Relaxed structures from a DFT study of an adlayer of Al(CH3) on Mo(111)

They can include metastable forms and reference structures, such as a clean host or a free molecule. Learned potentials proposed many of the starting structures, and made any amorphous part.

A slab (Al12C12H36Mo84), relaxed in rev-vdW-DF2 with the first 42 atoms held:
144
Lattice="11.7814 0 0 -5.8907 10.203 0 0 0 30" pbc="T T F"
Mo 9.257 0.486 6
Mo 1.683 1.943 6
Mo 5.891 3.401 6
Mo -1.683 4.859 6
Mo 2.525 6.316 6
Mo 6.732 7.774 6
Mo -0.841 9.231 6
Mo 6.732 0.972 6.909
Mo -0.841 2.429 6.909
Mo 3.366 3.887 6.909
Mo 7.574 5.344 6.909
Mo 0 6.802 6.909
Mo 4.208 8.26 6.909
Mo -3.366 9.717 6.909
Mo 0 0 7.818
Mo 4.208 1.458 7.818
Mo 8.415 2.915 7.818
Mo 0.842 4.373 7.818
Mo 5.049 5.83 7.818
Mo -2.525 7.288 7.818
Mo 1.683 8.745 7.818
Mo 9.257 0.486 8.727
Mo 1.683 1.943 8.727
Mo 5.891 3.401 8.727
Mo -1.683 4.859 8.727
Mo 2.525 6.316 8.727
Mo 6.732 7.774 8.727
Mo -0.841 9.231 8.727
Mo 6.732 0.972 9.636
Mo -0.841 2.429 9.636
Mo 3.366 3.887 9.636
Mo 7.574 5.344 9.636
Mo 0 6.802 9.636
Mo 4.208 8.26 9.636
Mo -3.366 9.717 9.636
Mo 0 0 10.545
Mo 4.208 1.458 10.545
Mo 8.415 2.915 10.545
Mo 0.842 4.373 10.545
Mo 5.049 5.83 10.545
Mo -2.525 7.288 10.545
Mo 1.683 8.745 10.545
Mo 9.248 0.485 11.461
Mo 1.68 1.943 11.468
Mo 5.896 3.404 11.469
Mo -1.68 4.858 11.461
Mo 2.526 6.308 11.472
Mo 6.737 7.766 11.457
Mo -0.838 9.234 11.464
Mo 6.731 0.973 12.383
Mo -0.857 2.427 12.39
Mo 3.364 3.887 12.379
Mo 7.573 5.354 12.374
Mo 0.001 6.79 12.367
Mo 4.207 8.255 12.353
Mo -3.351 9.722 12.378
Mo 4.209 1.476 13.294
Mo 8.408 2.919 13.303
Mo 0.844 4.363 13.318
Mo 5.055 5.821 13.328
Mo -2.516 7.294 13.312
Mo 1.679 8.724 13.287
Mo 5.877 10.198 13.257
Mo 9.222 0.458 14.14
Mo 1.665 1.938 14.128
Mo -1.718 4.86 14.117
Mo 6.765 7.817 14.088
Mo -0.802 9.216 14.119
Mo 5.882 3.417 14.152
Mo 2.514 6.3 14.168
Mo 6.747 0.977 15.128
Mo -0.855 2.414 15.13
Mo 0.008 6.771 15.131
Mo 4.192 8.226 15.061
Mo -3.358 9.763 15.122
Mo 3.355 3.892 15.236
Mo 7.573 5.364 15.162
Mo 11.694 0.015 15.93
Mo 4.195 1.46 15.885
Mo 8.316 2.949 15.92
Mo 0.8 4.384 15.928
Mo 5.108 5.944 15.861
Mo -2.455 7.333 16.015
Mo 1.731 8.703 16.04
Al -1.699 4.906 16.741
Al 6.871 7.947 16.736
Al -0.758 9.371 16.741
Al 9.209 0.59 16.81
Al 1.692 1.861 16.813
Al 5.691 3.492 16.918
Al 2.589 6.199 16.978
Al 7.541 5.407 17.747
Al -0.024 7.028 17.726
Al 4.342 8.354 17.698
H 0.586 3.766 17.962
H 4.019 1.431 18.078
H 8.544 3.061 18.12
C -0.493 4.035 18.138
C 4.678 0.537 18.182
C 8.575 1.943 18.23
C -3.486 8.132 18.286
Al 0.06 0.631 18.406
H -0.974 3.075 18.366
H -3.389 9.221 18.359
Al 1.638 9.24 18.47
H -2.563 7.657 18.64
H 5.589 0.902 18.673
H 7.609 1.683 18.679
H 2.628 2.709 18.81
C 5.489 3.51 18.949
C 2.557 5.609 18.935
H -1.764 10.115 18.905
H 9.351 1.809 19.002
C 1.824 1.976 18.988
H -4.252 7.819 19.022
H -0.46 4.635 19.059
H 3.479 5.033 19.085
H 4.508 3.073 19.182
H 1.719 4.957 19.211
H 5.477 4.526 19.365
H 6.244 2.939 19.507
H 2.29 1.153 19.554
H 2.568 6.448 19.642
H 4.863 6.757 19.646
C 4.733 7.848 19.609
H 1.133 2.503 19.659
C 7.9 5.325 19.701
C -0.347 7.055 19.706
H 8.024 4.282 20.029
H -2.967 5.873 19.96
H -1.085 6.288 19.986
H -0.766 8.022 20.026
H 5.667 8.312 19.956
C 11.225 0.715 20.293
H 7.077 5.758 20.289
H 0.555 6.868 20.303
H 3.954 8.116 20.337
C 1.538 9.67 20.396
H 10.303 0.156 20.489
H -0.717 1.764 20.596
H 8.113 0.285 20.664
H 0.52 9.982 20.676
H 0.223 0.31 20.961
H 1.794 8.797 21.016

A slab (Al12C12H36Mo84), relaxed in rev-vdW-DF2 with the first 42 atoms held:
144
Lattice="11.7814 0 0 -5.8907 10.203 0 0 0 30" pbc="T T F"
Mo 9.257 0.486 6
Mo 1.683 1.943 6
Mo 5.891 3.401 6
Mo -1.683 4.859 6
Mo 2.525 6.316 6
Mo 6.732 7.774 6
Mo -0.841 9.231 6
Mo 6.732 0.972 6.909
Mo -0.841 2.429 6.909
Mo 3.366 3.887 6.909
Mo 7.574 5.344 6.909
Mo 0 6.802 6.909
Mo 4.208 8.26 6.909
Mo -3.366 9.717 6.909
Mo 0 0 7.818
Mo 4.208 1.458 7.818
Mo 8.415 2.915 7.818
Mo 0.842 4.373 7.818
Mo 5.049 5.83 7.818
Mo -2.525 7.288 7.818
Mo 1.683 8.745 7.818
Mo 9.257 0.486 8.727
Mo 1.683 1.943 8.727
Mo 5.891 3.401 8.727
Mo -1.683 4.859 8.727
Mo 2.525 6.316 8.727
Mo 6.732 7.774 8.727
Mo -0.841 9.231 8.727
Mo 6.732 0.972 9.636
Mo -0.841 2.429 9.636
Mo 3.366 3.887 9.636
Mo 7.574 5.344 9.636
Mo 0 6.802 9.636
Mo 4.208 8.26 9.636
Mo -3.366 9.717 9.636
Mo 0 0 10.545
Mo 4.208 1.458 10.545
Mo 8.415 2.915 10.545
Mo 0.842 4.373 10.545
Mo 5.049 5.83 10.545
Mo -2.525 7.288 10.545
Mo 1.683 8.745 10.545
Mo 9.245 0.484 11.46
Mo 1.68 1.943 11.464
Mo 5.9 3.402 11.469
Mo -1.68 4.858 11.471
Mo 2.526 6.307 11.467
Mo 6.737 7.767 11.456
Mo -0.841 9.232 11.466
Mo 4.205 8.256 12.347
Mo 6.729 0.972 12.387
Mo -0.862 2.421 12.389
Mo 3.37 3.884 12.371
Mo 7.576 5.35 12.383
Mo -0.003 6.794 12.371
Mo -3.351 9.715 12.376
Mo 11.762 0 13.258
Mo 4.207 1.467 13.291
Mo 8.411 2.918 13.317
Mo 0.839 4.366 13.324
Mo 5.066 5.821 13.323
Mo -2.52 7.289 13.326
Mo 1.673 8.724 13.29
Mo 9.22 0.462 14.142
Mo 1.664 1.913 14.12
Mo 6.759 7.812 14.086
Mo -0.806 9.212 14.123
Mo 5.88 3.415 14.156
Mo -1.726 4.857 14.158
Mo 2.525 6.325 14.151
Mo 6.733 0.976 15.131
Mo 4.191 8.232 15.054
Mo -3.371 9.761 15.124
Mo -0.851 2.431 15.173
Mo 3.384 3.88 15.196
Mo 7.585 5.359 15.201
Mo -0.007 6.777 15.159
Mo 0.837 4.357 15.775
Mo 11.686 0.01 15.936
Mo 4.182 1.447 15.889
Mo 8.303 2.935 15.937
Mo 5.103 5.945 15.857
Mo -2.474 7.321 16.017
Mo 1.725 8.701 16.046
Al 6.853 7.95 16.732
Al -0.758 9.362 16.747
Al 9.202 0.585 16.81
Al 1.625 1.925 16.81
Al 5.674 3.485 16.911
Al -1.665 4.838 16.871
Al 2.563 6.202 16.933
Al -0.036 7.005 17.75
Al 4.316 8.345 17.692
Al 7.466 5.444 17.774
H 3.916 1.371 18.087
C 4.625 0.516 18.189
C 8.474 1.902 18.228
H 8.412 3.018 18.169
C -3.501 8.157 18.276
H -3.395 9.246 18.318
Al 0.044 0.65 18.407
H -0.961 3.048 18.53
Al 1.627 9.229 18.479
H 7.499 1.59 18.622
H 5.513 0.921 18.687
C -1.11 4.123 18.697
H -2.597 7.677 18.669
H 2.568 2.801 18.758
C 1.744 2.095 18.947
C 5.435 3.487 18.936
C 2.479 5.552 18.862
H -1.789 10.063 18.905
H 9.226 1.756 19.02
H 3.404 4.985 19.027
H -4.292 7.883 19.002
H -0.173 4.527 19.095
H 1.647 4.868 19.069
H 4.468 3.015 19.155
H 5.383 4.501 19.352
H 1.03 2.674 19.546
H 6.204 2.939 19.501
H -1.882 4.247 19.469
H 2.176 1.305 19.586
H 2.442 6.36 19.604
H 4.718 6.733 19.65
C 4.64 7.828 19.609
C 7.688 5.449 19.749
C -0.394 7.102 19.719
H -1.208 6.406 19.962
H -0.718 8.106 20.034
H 5.588 8.25 19.973
H 7.77 4.425 20.141
H -3.199 6.006 20.058
H 6.821 5.917 20.239
C 11.256 0.685 20.308
H 0.468 6.818 20.338
H 3.859 8.133 20.319
C 1.533 9.672 20.402
H 10.333 0.129 20.507
H -0.667 1.726 20.64
H 8.173 0.225 20.678
H 0.541 10.076 20.662
H 0.264 0.25 20.944
H 1.697 8.784 21.029

A slab (Al12C12H36Mo84), relaxed in rev-vdW-DF2 with the first 42 atoms held:
144
Lattice="11.7814 0 0 -5.8907 10.203 0 0 0 30" pbc="T T F"
Mo 9.257 0.486 6
Mo 1.683 1.943 6
Mo 5.891 3.401 6
Mo -1.683 4.859 6
Mo 2.525 6.316 6
Mo 6.732 7.774 6
Mo -0.841 9.231 6
Mo 6.732 0.972 6.909
Mo -0.841 2.429 6.909
Mo 3.366 3.887 6.909
Mo 7.574 5.344 6.909
Mo 0 6.802 6.909
Mo 4.208 8.26 6.909
Mo -3.366 9.717 6.909
Mo 0 0 7.818
Mo 4.208 1.458 7.818
Mo 8.415 2.915 7.818
Mo 0.842 4.373 7.818
Mo 5.049 5.83 7.818
Mo -2.525 7.288 7.818
Mo 1.683 8.745 7.818
Mo 9.257 0.486 8.727
Mo 1.683 1.943 8.727
Mo 5.891 3.401 8.727
Mo -1.683 4.859 8.727
Mo 2.525 6.316 8.727
Mo 6.732 7.774 8.727
Mo -0.841 9.231 8.727
Mo 6.732 0.972 9.636
Mo -0.841 2.429 9.636
Mo 3.366 3.887 9.636
Mo 7.574 5.344 9.636
Mo 0 6.802 9.636
Mo 4.208 8.26 9.636
Mo -3.366 9.717 9.636
Mo 0 0 10.545
Mo 4.208 1.458 10.545
Mo 8.415 2.915 10.545
Mo 0.842 4.373 10.545
Mo 5.049 5.83 10.545
Mo -2.525 7.288 10.545
Mo 1.683 8.745 10.545
Mo 9.265 0.491 11.464
Mo 1.688 1.942 11.468
Mo 5.89 3.396 11.459
Mo -1.679 4.853 11.46
Mo 2.522 6.316 11.469
Mo 6.728 7.776 11.466
Mo -0.847 9.236 11.471
Mo 6.723 0.979 12.376
Mo -0.83 2.442 12.37
Mo 3.366 3.881 12.364
Mo 7.567 5.345 12.354
Mo -0.005 6.801 12.379
Mo 4.218 8.262 12.38
Mo -3.379 9.712 12.403
Mo 4.205 1.442 13.33
Mo 8.434 2.916 13.317
Mo 0.847 4.377 13.32
Mo 5.031 5.82 13.291
Mo -2.542 7.285 13.277
Mo 1.677 8.75 13.278
Mo -5.889 10.198 13.317
Mo 9.296 0.508 14.127
Mo 1.676 1.948 14.124
Mo 5.879 3.381 14.124
Mo -1.655 4.901 14.118
Mo 2.55 6.302 14.13
Mo 6.69 7.751 14.155
Mo -0.9 9.229 14.173
Mo 6.755 0.993 15.107
Mo 3.38 3.838 15.127
Mo 7.546 5.301 15.057
Mo 0.013 6.82 15.145
Mo -0.837 2.46 15.161
Mo 4.182 8.266 15.196
Mo -3.362 9.715 15.179
Mo 1.65 8.8 15.688
Mo 11.72 0.069 15.938
Mo 8.486 2.994 15.855
Mo 0.928 4.438 16.039
Mo -2.647 7.265 15.95
Mo 4.191 1.476 16.075
Mo 5.037 5.832 16.051
Al 1.701 2.002 16.721
Al 5.869 3.467 16.741
Al -1.568 5.011 16.8
Al 6.636 7.871 16.842
Al 9.1 0.43 16.891
Al 2.501 6.563 16.859
Al -0.822 8.975 16.892
Al -0.895 2.382 17.747
Al 3.272 4.152 17.722
Al 7.536 5.419 17.691
H 5.508 1.088 18.004
H 0.177 0.148 18.088
H -3.108 10.101 18.14
C 2.885 0.991 18.153
C 5.816 2.127 18.236
C 6.114 9.239 18.273
C -0.214 5.163 18.391
Al -2.586 7.651 18.415
H 6.886 2.008 18.456
H -0.063 6.244 18.496
Al 4.567 6.606 18.5
H 1.569 7.617 18.574
H 1.971 1.324 18.704
H 0.712 4.652 18.687
H 3.689 1.289 18.828
H 5.169 9.026 18.787
C 8.898 0.568 18.922
C -0.449 9.122 18.925
H 0.545 9.586 18.944
C 2.542 7.272 18.964
H -4.858 9.162 19.017
H 5.293 2.459 19.144
H -0.964 4.848 19.144
H 7.988 0 19.157
H 8.734 1.577 19.328
H 8.469 3.775 19.442
H 2.978 8.207 19.354
H 9.718 0.119 19.498
C 7.79 4.638 19.527
H -0.332 8.175 19.481
H -1.104 9.773 19.518
C -0.45 2.336 19.691
C 3.215 3.898 19.712
H 2.313 6.616 19.817
H 0.476 2.885 19.908
H 6.833 4.264 19.921
H -0.317 1.298 20.033
H 2.893 2.882 19.981
H 4.186 4.072 20.199
H 2.492 4.589 20.174
H -1.248 2.779 20.308
H 8.214 5.326 20.271
C -2.927 7.87 20.35
C 5.136 6.736 20.397
H 6.112 6.287 20.613
H -3.932 7.532 20.636
H -2.827 8.926 20.645
H 5.176 7.793 20.709
H -2.196 7.297 20.943
H 4.393 6.242 21.043

A slab (Al13C13H39Mo84), relaxed in rev-vdW-DF2 with the first 42 atoms held:
149
Lattice="11.7814 0 0 -5.8907 10.203 0 0 0 30" pbc="T T F"
Mo 9.257 0.486 6
Mo 1.683 1.943 6
Mo 5.891 3.401 6
Mo -1.683 4.859 6
Mo 2.525 6.316 6
Mo 6.732 7.774 6
Mo -0.841 9.231 6
Mo 6.732 0.972 6.909
Mo -0.841 2.429 6.909
Mo 3.366 3.887 6.909
Mo 7.574 5.344 6.909
Mo 0 6.802 6.909
Mo 4.208 8.26 6.909
Mo -3.366 9.717 6.909
Mo 0 0 7.818
Mo 4.208 1.458 7.818
Mo 8.415 2.915 7.818
Mo 0.842 4.373 7.818
Mo 5.049 5.83 7.818
Mo -2.525 7.288 7.818
Mo 1.683 8.745 7.818
Mo 9.257 0.486 8.727
Mo 1.683 1.943 8.727
Mo 5.891 3.401 8.727
Mo -1.683 4.859 8.727
Mo 2.525 6.316 8.727
Mo 6.732 7.774 8.727
Mo -0.841 9.231 8.727
Mo 6.732 0.972 9.636
Mo -0.841 2.429 9.636
Mo 3.366 3.887 9.636
Mo 7.574 5.344 9.636
Mo 0 6.802 9.636
Mo 4.208 8.26 9.636
Mo -3.366 9.717 9.636
Mo 0 0 10.545
Mo 4.208 1.458 10.545
Mo 8.415 2.915 10.545
Mo 0.842 4.373 10.545
Mo 5.049 5.83 10.545
Mo -2.525 7.288 10.545
Mo 1.683 8.745 10.545
Mo 9.263 0.486 11.48
Mo 1.684 1.94 11.487
Mo 5.896 3.398 11.464
Mo -1.683 4.848 11.455
Mo 2.525 6.321 11.458
Mo 6.726 7.783 11.456
Mo -0.844 9.23 11.451
Mo 6.737 0.963 12.368
Mo -0.839 2.417 12.38
Mo 3.365 3.887 12.366
Mo 7.58 5.336 12.357
Mo 0.002 6.787 12.354
Mo 4.211 8.258 12.393
Mo -3.37 9.722 12.366
Mo -0.001 0.013 13.331
Mo 4.212 1.458 13.296
Mo 8.413 2.901 13.333
Mo 0.848 4.353 13.296
Mo 5.047 5.835 13.286
Mo -2.545 7.276 13.285
Mo 1.671 8.753 13.293
Mo 5.899 3.396 14.13
Mo -1.696 4.835 14.093
Mo 2.512 6.332 14.104
Mo 6.74 7.773 14.088
Mo -0.838 9.219 14.072
Mo 9.239 0.466 14.166
Mo 1.682 1.959 14.181
Mo 3.414 3.9 15.142
Mo -0.031 6.776 15.086
Mo -3.365 9.724 15.139
Mo 6.728 0.979 15.177
Mo -0.853 2.399 15.195
Mo 7.543 5.301 15.17
Mo 4.187 8.301 15.156
Mo 4.193 1.436 15.876
Mo 0.891 4.384 15.912
Mo 5.085 5.831 15.888
Mo 0.096 0.1 16.025
Mo 8.353 2.87 15.996
Mo -2.5 7.161 15.961
Mo 1.592 8.68 16.046
Al -1.599 4.74 16.709
Al 6.763 7.863 16.66
Al -0.996 9.134 16.676
Al 2.664 6.297 16.751
Al 9.233 0.365 16.862
Al 5.788 3.38 16.941
Al 2.41 0.689 17.692
Al 0.228 2.414 17.685
Al 2.779 3.392 17.694
Al 0.265 6.503 17.747
Al 6.468 0.763 17.763
Al 7.866 5.48 17.798
H 5.338 6.099 18.001
H 8.846 2.669 18.067
C 4.226 6.197 18.101
C -2.17 8.117 18.126
H 5.8 9.944 18.194
C 9.072 3.754 18.291
C 6.129 8.874 18.271
H -3.152 8.5 18.405
H 4.112 7.15 18.628
Al 2.35 8.774 18.555
H -1.486 8.858 18.622
H -1.692 3.746 18.714
H -1.992 7.229 18.73
H 5.267 8.339 18.675
H 9.897 1.204 18.792
H 3.957 5.417 18.816
C 5.889 3.345 18.988
C 9.393 0.284 19.119
H -4.885 8.903 19.054
H 8.45 3.933 19.183
H 5.114 2.69 19.4
H 6.842 3.007 19.416
H 5.695 4.345 19.396
C 2.568 0.41 19.704
C 6.174 0.398 19.72
C -0.161 2.601 19.678
C 2.785 3.842 19.665
C 7.428 6.127 19.654
C -0.173 6.358 19.697
H 4.287 9.959 19.675
H 8.647 0.641 19.846
H 2.164 4.741 19.783
H -1.122 5.815 19.844
H 6.403 6.504 19.787
H 5.109 0.604 19.901
H 0.084 3.631 19.978
H -3.677 6.939 19.961
H 0.44 9.558 20.036
H -2.788 9.709 20.024
H 3.11 1.267 20.128
H -1.163 2.382 20.065
H 3.75 4.037 20.148
H 1.586 0.384 20.197
H 0.524 1.944 20.229
H 2.296 3.053 20.246
H 0.599 5.787 20.228
H -0.269 7.329 20.206
C 2.581 7.93 20.35
H 6.744 1.04 20.406
H 7.559 5.314 20.386
H 2.413 6.847 20.376
H 3.614 8.109 20.693
H 1.917 8.388 21.1

A slab (Al13C13H39Mo84), relaxed in rev-vdW-DF2 with the first 42 atoms held:
149
Lattice="11.7814 0 0 -5.8907 10.203 0 0 0 30" pbc="T T F"
Mo 9.257 0.486 6
Mo 1.683 1.943 6
Mo 5.891 3.401 6
Mo -1.683 4.859 6
Mo 2.525 6.316 6
Mo 6.732 7.774 6
Mo -0.841 9.231 6
Mo 6.732 0.972 6.909
Mo -0.841 2.429 6.909
Mo 3.366 3.887 6.909
Mo 7.574 5.344 6.909
Mo 0 6.802 6.909
Mo 4.208 8.26 6.909
Mo -3.366 9.717 6.909
Mo 0 0 7.818
Mo 4.208 1.458 7.818
Mo 8.415 2.915 7.818
Mo 0.842 4.373 7.818
Mo 5.049 5.83 7.818
Mo -2.525 7.288 7.818
Mo 1.683 8.745 7.818
Mo 9.257 0.486 8.727
Mo 1.683 1.943 8.727
Mo 5.891 3.401 8.727
Mo -1.683 4.859 8.727
Mo 2.525 6.316 8.727
Mo 6.732 7.774 8.727
Mo -0.841 9.231 8.727
Mo 6.732 0.972 9.636
Mo -0.841 2.429 9.636
Mo 3.366 3.887 9.636
Mo 7.574 5.344 9.636
Mo 0 6.802 9.636
Mo 4.208 8.26 9.636
Mo -3.366 9.717 9.636
Mo 0 0 10.545
Mo 4.208 1.458 10.545
Mo 8.415 2.915 10.545
Mo 0.842 4.373 10.545
Mo 5.049 5.83 10.545
Mo -2.525 7.288 10.545
Mo 1.683 8.745 10.545
Mo 9.252 0.486 11.482
Mo 1.695 1.946 11.46
Mo 5.897 3.407 11.472
Mo -1.681 4.852 11.462
Mo 2.52 6.316 11.467
Mo 6.729 7.775 11.458
Mo -0.843 9.231 11.464
Mo 6.734 0.971 12.371
Mo -0.837 2.42 12.386
Mo 3.373 3.892 12.374
Mo 7.582 5.333 12.368
Mo -0.002 6.797 12.361
Mo 4.202 8.25 12.386
Mo -3.362 9.713 12.379
Mo 4.241 1.473 13.296
Mo 8.412 2.908 13.335
Mo 0.847 4.362 13.309
Mo 5.046 5.838 13.304
Mo -2.541 7.273 13.289
Mo 1.654 8.758 13.305
Mo 5.889 10.198 13.275
Mo 1.72 1.958 14.104
Mo -1.685 4.843 14.11
Mo 2.503 6.338 14.114
Mo 6.744 7.749 14.082
Mo -0.845 9.247 14.117
Mo 9.222 0.449 14.17
Mo 5.889 3.399 14.156
Mo -0.835 2.374 15.114
Mo -0.033 6.771 15.089
Mo 4.183 8.293 15.14
Mo -3.359 9.727 15.108
Mo 6.778 1.004 15.19
Mo 3.393 3.913 15.154
Mo 7.552 5.305 15.186
Mo 5.861 10.188 15.836
Mo 4.222 1.483 16.042
Mo 8.435 2.867 15.964
Mo 0.933 4.392 16.027
Mo 5.084 5.818 15.95
Mo -2.535 7.212 15.983
Mo 1.597 8.703 16.095
Al 1.691 1.873 16.692
Al -1.638 4.828 16.709
Al 2.664 6.324 16.73
Al 6.716 7.869 16.685
Al -0.941 9.165 16.722
Al 9.28 0.372 16.968
Al 5.984 3.411 16.976
Al 0.257 6.608 17.713
Al 6.54 0.756 17.794
Al 3.375 3.696 17.758
Al 7.799 5.585 17.787
H 0.225 0.096 18.031
H 0.41 3.964 18.033
H -2.487 7.361 18.017
H 9.002 2.741 18.113
C 4.323 6.498 18.098
C 0.766 2.889 18.185
C -2.072 8.421 18.242
C 6.322 9.212 18.189
H -0.156 2.31 18.279
C 9.345 3.786 18.316
H 4.513 7.562 18.27
Al 3.642 0.681 18.359
Al 2.206 8.62 18.537
H 5.081 5.917 18.636
H -2.994 8.884 18.618
H 3.418 6.279 18.713
H -1.462 3.655 18.813
H 5.499 8.863 18.822
H -4.571 9.225 18.834
C 9.64 0.645 19.023
H 10.591 1.193 19.065
C 6.127 3.425 19.061
H 8.69 4.129 19.132
H -1.458 8.196 19.124
H 1.262 2.925 19.162
H 7.069 3.005 19.447
H 8.901 1.288 19.517
H 5.322 2.848 19.529
H 6.038 4.43 19.49
C -0.209 6.279 19.644
C 3.16 4.126 19.705
H -1.261 5.969 19.737
C 7.562 6.24 19.677
H 3.909 9.988 19.689
C 6.375 0.403 19.795
H 2.269 4.756 19.843
H 6.58 6.708 19.852
H -3.462 7.002 19.916
H 0.407 5.455 20.037
H 0.144 9.581 20.017
H 4.016 4.661 20.134
C 3.044 0.614 20.255
H 1.96 0.806 20.33
H 5.643 1.073 20.263
H 3.009 3.223 20.312
H -0.06 7.137 20.317
H 7.308 0.564 20.354
H 7.671 5.44 20.426
C 2.604 8.065 20.405
H 2.225 7.057 20.622
H 3.692 8.042 20.577
H -2.652 9.827 20.697
H 3.549 1.356 20.89
H 2.166 8.752 21.145

A slab (Al13C13H39Mo84), relaxed in rev-vdW-DF2 with the first 42 atoms held:
149
Lattice="11.7814 0 0 -5.8907 10.203 0 0 0 30" pbc="T T F"
Mo 9.257 0.486 6
Mo 1.683 1.943 6
Mo 5.891 3.401 6
Mo -1.683 4.859 6
Mo 2.525 6.316 6
Mo 6.732 7.774 6
Mo -0.841 9.231 6
Mo 6.732 0.972 6.909
Mo -0.841 2.429 6.909
Mo 3.366 3.887 6.909
Mo 7.574 5.344 6.909
Mo 0 6.802 6.909
Mo 4.208 8.26 6.909
Mo -3.366 9.717 6.909
Mo 0 0 7.818
Mo 4.208 1.458 7.818
Mo 8.415 2.915 7.818
Mo 0.842 4.373 7.818
Mo 5.049 5.83 7.818
Mo -2.525 7.288 7.818
Mo 1.683 8.745 7.818
Mo 9.257 0.486 8.727
Mo 1.683 1.943 8.727
Mo 5.891 3.401 8.727
Mo -1.683 4.859 8.727
Mo 2.525 6.316 8.727
Mo 6.732 7.774 8.727
Mo -0.841 9.231 8.727
Mo 6.732 0.972 9.636
Mo -0.841 2.429 9.636
Mo 3.366 3.887 9.636
Mo 7.574 5.344 9.636
Mo 0 6.802 9.636
Mo 4.208 8.26 9.636
Mo -3.366 9.717 9.636
Mo 0 0 10.545
Mo 4.208 1.458 10.545
Mo 8.415 2.915 10.545
Mo 0.842 4.373 10.545
Mo 5.049 5.83 10.545
Mo -2.525 7.288 10.545
Mo 1.683 8.745 10.545
Mo 9.254 0.487 11.48
Mo 1.696 1.944 11.463
Mo 5.89 3.407 11.476
Mo -1.68 4.848 11.455
Mo 2.522 6.314 11.467
Mo 6.729 7.777 11.453
Mo -0.843 9.234 11.466
Mo 6.727 0.975 12.371
Mo -0.831 2.41 12.379
Mo 3.37 3.893 12.387
Mo 7.581 5.333 12.37
Mo -0.003 6.796 12.36
Mo 4.2 8.251 12.381
Mo -3.363 9.719 12.374
Mo 4.231 1.473 13.316
Mo 8.403 2.908 13.33
Mo 0.855 4.352 13.311
Mo 5.041 5.843 13.312
Mo -2.534 7.272 13.28
Mo 1.656 8.758 13.298
Mo -5.879 10.198 13.292
Mo 9.213 0.454 14.149
Mo 1.718 1.949 14.111
Mo -1.675 4.811 14.077
Mo 2.499 6.344 14.12
Mo 6.737 7.761 14.063
Mo -0.838 9.251 14.112
Mo 5.881 3.399 14.165
Mo -0.846 2.362 15.121
Mo -0.008 6.771 15.089
Mo 6.752 1 15.183
Mo 3.4 3.92 15.203
Mo 7.536 5.303 15.202
Mo 4.167 8.319 15.154
Mo -3.31 9.714 15.174
Mo -2.513 7.208 15.825
Mo 5.06 5.874 15.933
Mo 5.846 10.179 15.858
Mo 8.419 2.856 15.965
Mo 0.91 4.399 15.999
Mo 4.204 1.479 16.11
Mo 1.575 8.732 16.086
Al 6.825 7.904 16.648
Al 1.702 1.9 16.704
Al -1.651 4.82 16.672
Al 2.603 6.365 16.75
Al -1.015 9.155 16.776
Al 9.264 0.385 16.895
Al 5.97 3.49 16.948
Al 0.116 6.708 17.734
Al 6.495 0.849 17.785
Al 3.392 3.706 17.82
Al 7.997 5.803 17.834
H 0.251 3.957 17.916
C 4.334 6.67 18.039
H 8.867 2.792 18.117
C 0.75 2.958 18.142
H 4.51 7.749 18.144
H 0.332 0.095 18.161
C -5.227 9.238 18.173
C 9.328 3.8 18.314
H -0.093 2.285 18.357
Al 3.562 0.597 18.601
H 5.137 6.136 18.564
Al 2.374 8.834 18.563
H -4.201 9.239 18.567
H 3.467 6.444 18.7
H -1.491 3.589 18.804
H 10.136 1.307 18.871
H 5.926 8.745 18.93
C 6.021 3.665 19.004
C 9.63 0.35 19.08
H 1.276 3.155 19.08
H 8.707 4.202 19.13
H -2.344 8.213 19.182
H -0.641 8.653 19.177
H 7.012 3.36 19.361
H 5.869 4.691 19.351
C -1.651 9.04 19.372
H 4.518 9.91 19.509
H 5.307 3.05 19.562
C -0.265 6.178 19.629
C 3.136 4.299 19.714
C 7.624 6.303 19.741
C 6.525 0.824 19.812
H 2.198 4.862 19.824
H -1.351 6.108 19.784
H 8.932 0.598 19.891
H 0.167 5.191 19.858
H 6.632 6.764 19.876
H 3.949 4.935 20.082
H -3.424 7.043 20.09
H 5.547 1.137 20.212
H 7.256 1.537 20.217
C 2.541 1.035 20.283
H 1.719 1.758 20.281
H 0.828 10.046 20.265
H 3.081 3.437 20.391
H 7.674 5.449 20.435
H 0.116 6.892 20.37
C 2.569 8.076 20.396
H 2.261 7.026 20.484
H -1.663 9.252 20.457
H 2.131 0.069 20.622
H 3.634 8.129 20.682
H 3.262 1.348 21.06
H 2.009 8.643 21.156
